Relaxed structures: P-3m1 HfS2(0001) on Fm-3m HfO2(111)

7 cells of HfS2(0001) on 7 of HfO2(111), with [4-510] along [2-31]; the film is strained by −1.9% and −1.9% in the plane and +1.2% along its normal. The learned potential PET-MAD placed the film on the substrate, for up to three pairs of terminations. DFT then relaxed up to 6 Å on each side of the interface, with the rest of the substrate held and the rest of the film rigid, and the same atoms of each slab alone.

The interface (77 Hf, 98 O and 56 S atoms), relaxed in r2SCAN+rVV10:
231
Lattice="-1.7812 9.2553 0 -7.1247 -6.1702 0 0 0 56" pbc="T T F"
O -7.123 -4.114 6.717
O -5.342 -1.029 6.717
O -1.779 -1.029 6.717
O -7.123 2.056 6.717
O -3.56 2.056 6.717
O -5.342 5.142 6.717
O -1.779 5.141 6.717
Hf -5.346 -3.091 7.515
Hf -7.128 -0.006 7.515
Hf -3.565 -0.006 7.515
Hf -5.346 3.079 7.515
Hf -1.784 3.079 7.515
Hf -3.565 6.164 7.515
Hf -1.784 9.249 7.515
O -7.124 -2.058 8.248
O -3.561 -2.058 8.248
O -5.343 1.027 8.248
O -1.78 1.027 8.248
O -7.124 4.112 8.248
O -3.561 4.112 8.248
O -1.78 7.197 8.248
O -5.343 -3.087 9.649
O -7.125 -0.002 9.649
O -3.562 -0.002 9.649
O -5.343 3.083 9.649
O -1.781 3.083 9.649
O -3.562 6.168 9.649
O -1.781 9.254 9.649
Hf -7.131 -2.059 10.391
Hf -3.568 -2.059 10.391
Hf -5.35 1.026 10.391
Hf -1.787 1.026 10.391
Hf -7.131 4.111 10.391
Hf -3.568 4.111 10.391
Hf -1.787 7.197 10.391
O -7.125 -4.115 11.119
O -5.344 -1.03 11.119
O -1.781 -1.03 11.119
O -7.125 2.055 11.119
O -3.563 2.055 11.119
O -5.344 5.14 11.119
O -1.782 5.14 11.119
O -7.125 -2.057 12.586
O -3.562 -2.057 12.586
O -5.343 1.028 12.586
O -1.781 1.028 12.586
O -7.125 4.114 12.586
O -3.562 4.114 12.586
O -1.781 7.199 12.586
Hf -7.125 -4.114 13.313
Hf -5.343 -1.028 13.313
Hf -1.781 -1.028 13.313
Hf -7.125 2.057 13.313
Hf -3.562 2.057 13.313
Hf -5.343 5.142 13.313
Hf -1.781 5.142 13.313
O -5.343 -3.085 14.041
O -7.125 0 14.041
O -3.562 0 14.041
O 0 0 14.041
O -5.343 3.085 14.041
O -1.781 3.085 14.041
O -3.562 6.17 14.041
O -7.125 -4.114 15.495
O -5.343 -1.028 15.495
O -1.781 -1.028 15.495
O -7.125 2.057 15.495
O -3.562 2.057 15.495
O -5.343 5.142 15.495
O -1.781 5.142 15.495
Hf -5.343 -3.085 16.222
Hf -7.125 0 16.222
Hf -3.562 0 16.222
Hf 0 0 16.222
Hf -5.343 3.085 16.222
Hf -1.781 3.085 16.222
Hf -3.562 6.17 16.222
O -7.125 -2.057 16.949
O -3.562 -2.057 16.949
O -5.343 1.028 16.949
O -1.781 1.028 16.949
O -7.125 4.114 16.949
O -3.562 4.114 16.949
O -1.781 7.199 16.949
O -5.343 -3.085 18.404
O -7.125 0 18.404
O -3.562 0 18.404
O 0 0 18.404
O -5.343 3.085 18.404
O -1.781 3.085 18.404
O -3.562 6.17 18.404
Hf -7.125 -2.057 19.131
Hf -3.562 -2.057 19.131
Hf -5.343 1.028 19.131
Hf -1.781 1.028 19.131
Hf -7.125 4.114 19.131
Hf -3.562 4.114 19.131
Hf -1.781 7.199 19.131
O -7.125 -4.114 19.858
O -5.343 -1.028 19.858
O -1.781 -1.028 19.858
O -7.125 2.057 19.858
O -3.562 2.057 19.858
O -5.343 5.142 19.858
O -1.781 5.142 19.858
O -7.122 -2.057 21.326
O -3.565 -2.058 21.326
O -5.343 1.03 21.328
O -1.783 1.03 21.327
O -7.126 4.115 21.326
O -3.563 4.11 21.326
O -1.781 7.2 21.323
Hf -7.122 -4.113 22.063
Hf -5.346 -1.032 22.059
Hf -1.78 -1.028 22.051
Hf -7.126 2.058 22.054
Hf -3.562 2.058 22.055
Hf -5.347 5.144 22.058
Hf -1.782 5.141 22.051
O -5.343 -3.087 22.803
O -7.127 0.003 22.789
O -3.562 -0.004 22.791
O -0.004 0.001 22.792
O -5.346 3.087 22.794
O -1.776 3.089 22.794
O -3.56 6.169 22.784
O -7.125 -4.118 24.202
O -5.353 -1.025 24.195
O -1.781 -1.039 24.189
O -7.132 2.062 24.191
O -3.558 2.057 24.189
O -5.335 5.147 24.196
O -1.781 5.148 24.19
Hf -5.343 -3.083 24.949
Hf -7.131 0.003 24.919
Hf -3.561 -0.003 24.913
Hf -5.345 3.089 24.92
Hf -1.78 3.089 24.926
Hf -3.558 6.171 24.917
Hf -1.783 9.251 24.928
O -7.134 -2.054 25.706
O -3.573 -2.053 25.703
O -5.35 1.043 25.684
O -1.787 1.006 25.694
O -7.112 4.121 25.705
O -3.544 4.111 25.698
O -1.784 7.201 25.71
S -5.594 -2.897 28.523
S -7.89 2.828 28.539
S -1.274 5.475 28.542
S -2.289 -1.565 28.552
S -5.082 0.627 28.578
S -1.789 1.964 28.555
S -4.594 4.149 28.555
Hf -6.872 -4.512 30
Hf -6.36 -0.988 30.012
Hf -3.053 0.336 30.032
Hf -5.856 2.538 30.026
Hf -2.545 3.864 30.019
Hf -5.343 6.062 30.008
Hf -2.037 7.387 30.012
S -7.627 -2.604 31.477
S -4.327 -1.293 31.483
S -1.009 0.046 31.481
S -7.131 0.918 31.482
S -3.817 2.252 31.491
S -6.626 4.455 31.479
S -3.31 5.774 31.479
S -5.601 -2.894 34.467
S -2.293 -1.572 34.467
S -5.093 0.632 34.467
S -1.785 1.954 34.467
S -7.891 2.835 34.467
S -4.584 4.157 34.467
S -1.276 5.48 34.467
Hf -6.873 -4.508 35.934
Hf -6.364 -0.982 35.934
Hf -3.056 0.34 35.934
Hf -5.855 2.544 35.934
Hf -2.547 3.866 35.934
Hf -5.346 6.069 35.934
Hf -2.038 7.392 35.934
S -7.637 -2.599 37.402
S -4.33 -1.277 37.402
S -1.022 0.045 37.402
S -7.128 0.927 37.402
S -3.821 2.249 37.402
S -6.62 4.453 37.402
S -3.312 5.775 37.402
S -5.601 -2.894 40.424
S -2.293 -1.572 40.424
S -5.093 0.632 40.424
S -1.785 1.954 40.424
S -7.891 2.835 40.424
S -4.584 4.157 40.424
S -1.276 5.48 40.424
Hf -6.873 -4.508 41.892
Hf -6.364 -0.982 41.892
Hf -3.056 0.34 41.892
Hf -5.855 2.544 41.892
Hf -2.547 3.866 41.892
Hf -5.346 6.069 41.892
Hf -2.038 7.392 41.892
S -7.637 -2.599 43.36
S -4.33 -1.277 43.36
S -1.022 0.045 43.36
S -7.128 0.927 43.36
S -3.821 2.249 43.36
S -6.62 4.453 43.36
S -3.312 5.775 43.36
S -5.598 -2.898 46.368
S -2.29 -1.575 46.368
S -5.089 0.628 46.368
S -1.781 1.95 46.368
S -7.888 2.832 46.368
S -4.58 4.154 46.368
S -1.272 5.476 46.368
Hf -6.864 -4.516 47.833
Hf -6.355 -0.99 47.833
Hf -3.047 0.332 47.833
Hf -5.846 2.536 47.833
Hf -2.538 3.858 47.833
Hf -5.337 6.062 47.833
Hf -2.029 7.384 47.833
S -7.632 -2.601 49.302
S -4.324 -1.279 49.302
S -1.016 0.043 49.302
S -7.123 0.924 49.302
S -3.815 2.247 49.302
S -6.614 4.45 49.302
S -3.306 5.772 49.302

The strained slab of P-3m1 HfS2(0001) alone (28 Hf and 56 S atoms), relaxed in r2SCAN+rVV10:
84
Lattice="-1.7812 9.2553 0 -7.1247 -6.1702 0 0 0 34.56" pbc="T T F"
S -5.622 -2.887 6.898
S -2.314 -1.566 6.895
S -5.113 0.638 6.895
S -1.804 1.961 6.896
S -7.911 2.842 6.896
S -4.603 4.166 6.896
S -1.295 5.486 6.895
Hf -6.889 -4.507 8.366
Hf -6.382 -0.98 8.367
Hf -3.072 0.342 8.362
Hf -5.871 2.545 8.363
Hf -2.566 3.869 8.365
Hf -5.365 6.072 8.368
Hf -2.055 7.394 8.362
S -7.658 -2.592 9.831
S -4.349 -1.268 9.83
S -1.042 0.052 9.829
S -7.149 0.935 9.83
S -3.841 2.256 9.829
S -6.64 4.459 9.832
S -3.331 5.783 9.831
S -5.622 -2.879 12.83
S -2.314 -1.557 12.83
S -5.113 0.647 12.83
S -1.805 1.969 12.83
S -7.912 2.85 12.83
S -4.604 4.172 12.83
S -1.296 5.495 12.83
Hf -6.893 -4.493 14.297
Hf -6.384 -0.967 14.297
Hf -3.076 0.355 14.297
Hf -5.875 2.558 14.297
Hf -2.567 3.881 14.297
Hf -5.366 6.084 14.297
Hf -2.058 7.407 14.297
S -7.658 -2.584 15.765
S -4.35 -1.262 15.765
S -1.042 0.06 15.765
S -7.149 0.942 15.765
S -3.841 2.264 15.765
S -6.64 4.468 15.765
S -3.332 5.79 15.765
S -5.622 -2.879 18.787
S -2.314 -1.557 18.787
S -5.113 0.647 18.787
S -1.805 1.969 18.787
S -7.912 2.85 18.787
S -4.604 4.172 18.787
S -1.296 5.495 18.787
Hf -6.893 -4.493 20.255
Hf -6.384 -0.967 20.255
Hf -3.076 0.355 20.255
Hf -5.875 2.558 20.255
Hf -2.567 3.881 20.255
Hf -5.366 6.084 20.255
Hf -2.058 7.407 20.255
S -7.658 -2.584 21.723
S -4.35 -1.262 21.723
S -1.042 0.06 21.723
S -7.149 0.942 21.723
S -3.841 2.264 21.723
S -6.64 4.468 21.723
S -3.332 5.79 21.723
S -5.618 -2.883 24.73
S -2.31 -1.561 24.73
S -5.109 0.643 24.73
S -1.801 1.965 24.73
S -7.908 2.847 24.73
S -4.6 4.169 24.73
S -1.292 5.491 24.73
Hf -6.884 -4.501 26.196
Hf -6.375 -0.975 26.196
Hf -3.067 0.347 26.196
Hf -5.866 2.551 26.196
Hf -2.558 3.873 26.196
Hf -5.357 6.077 26.196
Hf -2.05 7.399 26.196
S -7.653 -2.586 27.665
S -4.345 -1.264 27.665
S -1.037 0.058 27.665
S -7.144 0.939 27.665
S -3.836 2.261 27.665
S -6.635 4.465 27.665
S -3.327 5.787 27.665
